Relaxed surfaces of Zn2CdS3 (Cmc21)

Miller indices refer to the conventional cell with roughly a = 11.8 Å, b = 6.8 Å, c = 6.4 Å. A slab's termination, or an adsorbate's site, needn't be the most stable one. Unless it was free, the lattice is the bulk crystal's, which may come from another functional.

A (100) slab (4 Cd, 12 S and 8 Zn atoms), relaxed in r2SCAN:
24
Lattice="6.3967 0 0 0 6.7991 0 0 0 24.4552" pbc="T T F"
S 5.524 2.26 7.086
S 2.325 4.539 7.086
Zn 3.416 2.684 7.713
Zn 0.217 4.115 7.713
Cd 6.326 1.16 9.2
Cd 3.127 5.64 9.2
S 2.488 1.302 9.3
S 5.687 5.497 9.3
Zn 3.159 2.299 11.321
S 5.506 2.319 11.346
S 2.307 4.48 11.346
Zn 6.357 4.5 11.321
S 2.307 1.08 13.109
Zn 6.357 1.1 13.134
Zn 3.159 5.699 13.134
S 5.506 5.719 13.109
S 5.687 2.098 15.155
S 2.488 4.701 15.155
Cd 3.127 2.24 15.255
Cd 6.326 4.559 15.255
Zn 0.217 0.716 16.742
Zn 3.416 6.083 16.742
S 2.325 1.14 17.369
S 5.524 5.659 17.369

A (110) slab (4 Cd, 12 S and 8 Zn atoms), relaxed in r2SCAN with the first 8 atoms held:
24
Lattice="6.3967 0 0 0 6.7968 0 0 0 24.4499" pbc="T T F"
S 2.343 3.808 11.244
Zn 0.003 3.915 11.246
Cd 3.191 6.202 11.286
S 5.736 6.152 11.372
S 5.541 2.748 13.078
Zn 0.003 0.583 13.247
Zn 3.201 2.804 13.17
S 2.343 0.639 13.339
S 5.571 6.223 7.096
S 2.366 3.956 7.341
Zn 3.455 5.878 7.739
Zn 0.21 4.366 7.798
S 2.529 0.631 9.158
Cd 6.367 0.583 9.188
Zn 3.168 2.893 9.226
S 5.532 2.983 9.283
S 2.537 4.021 15.046
Cd 6.377 3.975 15.188
Zn 3.155 6.274 15.229
S 5.527 6.383 15.179
Zn 0.262 0.894 16.695
Cd 3.468 2.449 16.789
S 2.356 0.304 17.229
S 5.813 2.854 17.379

A (010) slab (6 Cd, 18 S and 12 Zn atoms), relaxed in r2SCAN:
36
Lattice="6.3967 0 0 0 11.7711 0 0 0 22.4608" pbc="T T F"
S 5.556 2.104 7.04
S 5.556 9.667 7.04
S 5.806 5.886 7.223
Zn 3.493 1.98 7.803
Cd 3.463 5.886 7.823
Zn 3.493 9.791 7.803
Cd 6.288 0 8.192
S 2.471 0 8.307
Zn 6.293 3.896 8.286
Zn 6.293 7.875 8.286
S 2.282 3.786 8.504
S 2.282 7.985 8.504
S 5.469 3.791 10.533
S 5.469 7.98 10.533
S 5.675 0 10.737
Zn 3.126 3.887 10.723
Zn 3.126 7.884 10.723
Cd 3.125 0 10.812
Cd 6.323 5.886 11.649
Zn 6.324 1.999 11.738
S 2.477 5.886 11.723
Zn 6.324 9.772 11.738
S 2.271 2.095 11.928
S 2.271 9.677 11.928
S 5.48 2.1 13.956
S 5.48 9.671 13.956
Zn 3.095 1.99 14.175
S 5.669 5.886 14.153
Zn 3.095 9.781 14.175
Cd 3.09 5.886 14.269
Cd 0.265 0 14.638
Zn 0.295 3.905 14.658
Zn 0.295 7.866 14.658
S 2.608 0 15.238
S 2.358 3.781 15.421
S 2.358 7.99 15.421

A (310) slab (8 Cd, 24 S and 16 Zn atoms), relaxed in r2SCAN:
48
Lattice="6.3967 0 0 0 11.7751 0 0 0 25.8641" pbc="T T F"
S 2.638 6.999 7.025
S 2.388 2.803 7.05
S 2.382 10.791 7.265
Cd 0.33 6.927 7.743
Zn 0.317 2.844 7.794
Zn 0.263 10.832 7.869
Zn 3.095 0.972 8.254
S 5.501 0.976 8.291
Cd 3.12 4.867 8.274
Zn 3.11 8.862 8.298
S 5.691 4.767 8.493
S 5.499 8.968 8.501
S 2.295 8.696 10.542
S 2.483 1.098 10.556
Cd 6.337 1.017 10.74
Zn 6.355 8.79 10.703
S 2.303 4.902 10.753
Zn 6.36 4.897 10.757
Zn 3.137 6.86 11.703
S 5.486 6.858 11.668
Zn 3.13 2.977 11.772
Cd 3.118 10.746 11.784
S 5.474 3.078 11.912
S 5.668 10.654 11.916
S 2.47 6.997 13.948
S 2.276 2.797 13.952
Zn 6.328 2.898 14.092
Cd 6.316 6.904 14.081
S 2.288 10.793 14.196
Zn 6.335 10.791 14.162
Zn 3.162 0.978 15.107
S 5.502 0.973 15.111
Cd 3.139 4.859 15.124
Zn 3.157 8.861 15.161
S 5.681 4.777 15.308
S 5.493 8.955 15.322
S 2.493 1.109 17.371
S 2.301 8.683 17.363
Cd 6.318 1.008 17.59
S 2.303 4.899 17.573
Zn 6.294 4.904 17.61
Zn 6.308 8.788 17.566
Zn 3.461 6.819 17.995
Zn 3.515 3.031 18.07
Cd 3.528 10.724 18.121
S 5.58 6.86 18.599
S 5.587 3.073 18.814
S 5.836 10.651 18.839
